Relaxed surfaces of CY7In2N4 (P-3m1)

Miller indices refer to the conventional cell with roughly a = 3.5 Å, c = 24.5 Å. A slab's termination, or an adsorbate's site, needn't be the most stable one. Unless it was free, the lattice is the bulk crystal's, which may come from another functional.

A (0001) slab (1 C, 2 In, 4 N and 7 Y atoms), relaxed in r2SCAN with the first 8 atoms held:
14
Lattice="3.5212 0 0 -1.7606 3.0494 0 0 0 37.0646" pbc="T T F"
Y 1.761 1.016 13.063
N 0 2.033 14.387
Y 0 0 15.811
N 1.761 1.016 17.236
Y 0 2.033 18.559
N 0 0 20.088
Y 1.761 1.016 21.322
In 0 2.033 23.972
In 1.761 1.016 7.703
Y 0 2.033 10.306
N 0 0 11.532
Y 1.761 1.016 26.613
C 0 0 28.089
Y 0 2.033 29.321

A (0001) slab (1 C, 2 In, 4 N and 7 Y atoms), relaxed in r2SCAN with the first 7 atoms held:
14
Lattice="3.5212 0 0 -1.7606 3.0494 0 0 0 37.1193" pbc="T T F"
Y 0 0 13.16
N 1.761 1.016 14.585
Y 0 2.033 15.909
N 0 0 17.438
Y 1.761 1.016 18.671
In 0 2.033 21.322
Y 1.761 1.016 24.027
Y 0 2.033 7.666
N 0 0 8.883
Y 1.761 1.016 10.424
N 0 2.033 11.751
C 0 0 25.413
Y 0 2.033 26.759
In 1.761 1.016 29.485

A (10-12) slab (4 C, 8 In, 16 N and 28 Y atoms), relaxed in r2SCAN:
56
Lattice="3.5212 0 0 0 25.2187 0 0 0 30.0924" pbc="T T F"
In 1.761 19.323 7.773
Y 0 16.574 8.178
N 1.761 15.29 9.001
Y 0 21.819 9.136
Y 0 13.634 9.698
N 1.761 12.137 10.289
In 0 18.795 10.439
C 1.761 22.72 10.469
Y 0 10.512 10.844
Y 1.761 16.152 11.199
N 1.761 8.9 11.417
Y 0 23.92 11.674
N 0 14.599 11.849
Y 0 7.349 11.931
Y 1.761 21.035 12.191
N 1.761 5.621 12.526
Y 1.761 12.929 12.498
Y 0 4.157 12.943
N 0 11.323 13.035
In 1.761 1.211 13.339
C 0 22.212 13.474
Y 1.761 9.708 13.634
In 1.761 18.058 13.928
N 0 8.047 14.148
Y 0 15.313 14.19
Y 1.761 6.472 14.737
N 1.761 13.833 14.827
Y 1.761 23.314 14.769
N 0 4.748 15.265
Y 0 20.487 15.324
Y 0 12.11 15.355
Y 1.761 3.269 15.902
N 1.761 10.535 15.944
In 0 0.523 16.164
Y 0 8.874 16.459
C 1.761 21.588 16.618
In 0 17.371 16.753
N 1.761 7.259 17.057
Y 1.761 14.424 17.149
Y 0 5.653 17.595
N 0 12.961 17.566
Y 0 22.765 17.902
N 1.761 3.983 18.243
Y 1.761 11.232 18.162
Y 1.761 19.88 18.419
N 0 9.682 18.675
Y 0 2.429 18.893
Y 1.761 8.07 19.248
C 0 21.081 19.623
In 1.761 25.005 19.653
N 0 6.444 19.803
Y 1.761 4.948 20.395
Y 1.761 21.982 20.956
N 0 3.291 21.092
Y 1.761 2.008 21.915
In 0 24.477 22.32

A (10-13) slab (4 C, 8 In, 16 N and 28 Y atoms), relaxed in r2SCAN with the first 25 atoms held:
56
Lattice="3.5212 0 0 1.7606 26.1243 0 0 0 28.6312" pbc="T T F"
N 3.521 3.182 11.868
C 3.521 20.785 11.938
N 1.761 12.263 12.007
Y 1.761 1.671 12.388
Y 3.521 10.475 12.424
In 1.761 24.957 12.412
N 1.761 8.879 12.913
Y 3.521 7.189 13.366
Y 3.521 18.791 13.363
Y 1.761 21.711 13.369
N 1.761 5.499 13.819
Y 3.521 3.903 14.308
Y 1.761 12.706 14.343
In 3.521 15.545 14.32
N 1.761 2.115 14.724
C 1.761 19.717 14.794
N 3.521 11.195 14.864
Y 3.521 0.604 15.245
Y 1.761 9.407 15.28
In 3.521 23.889 15.268
N 3.521 7.811 15.769
Y 1.761 6.121 16.222
Y 1.761 17.723 16.219
Y 3.521 20.643 16.225
N 3.521 4.431 16.675
Y 3.521 20.858 7.689
In 3.521 17.555 8.594
Y 1.761 14.744 8.67
C 1.761 21.659 8.953
N 3.521 13.32 9.255
Y 1.761 11.516 9.739
N 3.521 9.961 10.174
Y 3.521 22.744 10.404
Y 1.761 19.809 10.51
Y 1.761 8.21 10.638
N 3.521 6.59 11.095
In 1.761 16.644 11.328
Y 1.761 4.924 11.509
Y 3.521 13.839 11.523
In 1.761 14.472 16.974
Y 1.761 2.813 17.095
Y 3.521 11.562 17.229
N 3.521 1.085 17.583
N 1.761 10.082 17.564
C 3.521 18.798 17.657
Y 3.521 8.33 18.047
Y 3.521 25.601 18.056
In 1.761 22.824 18.156
N 1.761 6.727 18.476
Y 3.521 5.064 18.934
Y 1.761 19.451 19.088
N 1.761 3.365 19.38
Y 3.521 1.807 19.819
N 1.761 0.011 20.315
In 3.521 21.893 20.658
Y 1.761 24.711 20.884

A (10-11) slab (4 C, 8 In, 16 N and 28 Y atoms), relaxed in r2SCAN with the first 35 atoms held:
56
Lattice="3.5212 0 0 1.7606 24.6594 0 0 0 31.7655" pbc="T T F"
Y 1.761 22.296 12.019
N 3.521 15.631 12.213
N 1.761 9.848 12.517
In 3.521 3.037 12.692
Y 1.761 13.988 13.033
C 3.521 23.528 13.197
Y 3.521 8.409 13.362
In 1.761 19.36 13.702
N 3.521 12.549 13.878
N 1.761 6.765 14.181
Y 3.521 0.101 14.375
Y 3.521 16.604 14.383
Y 1.761 11.01 14.71
Y 3.521 5.416 15.037
Y 3.521 21.919 15.045
N 1.761 15.254 15.239
N 3.521 9.471 15.543
In 1.761 2.66 15.718
Y 3.521 13.611 16.059
C 1.761 23.151 16.223
Y 1.761 8.031 16.388
In 3.521 18.983 16.728
N 1.761 12.172 16.904
N 3.521 6.388 17.207
Y 1.761 16.227 17.409
Y 3.521 24.383 17.401
Y 3.521 10.633 17.736
Y 1.761 5.039 18.063
Y 1.761 21.542 18.071
N 3.521 14.877 18.265
N 1.761 9.094 18.569
In 3.521 2.283 18.744
Y 1.761 13.234 19.085
C 3.521 22.774 19.249
Y 3.521 7.654 19.414
In 1.761 19.97 7.895
Y 3.521 17.242 8.4
Y 3.521 22.617 8.904
N 1.761 15.992 9.309
C 1.761 23.73 10.113
Y 3.521 14.382 10.184
In 3.521 19.736 10.597
N 1.761 12.96 10.969
Y 1.761 0.383 11.164
Y 1.761 17.061 11.376
Y 3.521 11.368 11.776
N 3.521 11.743 19.828
N 1.761 6.066 20.271
Y 1.761 23.871 20.455
Y 1.761 10.258 20.632
Y 3.521 4.606 21.018
N 3.521 8.69 21.502
In 1.761 1.849 21.703
Y 1.761 7.306 22.26
N 3.521 5.595 23.19
Y 1.761 4.43 23.944
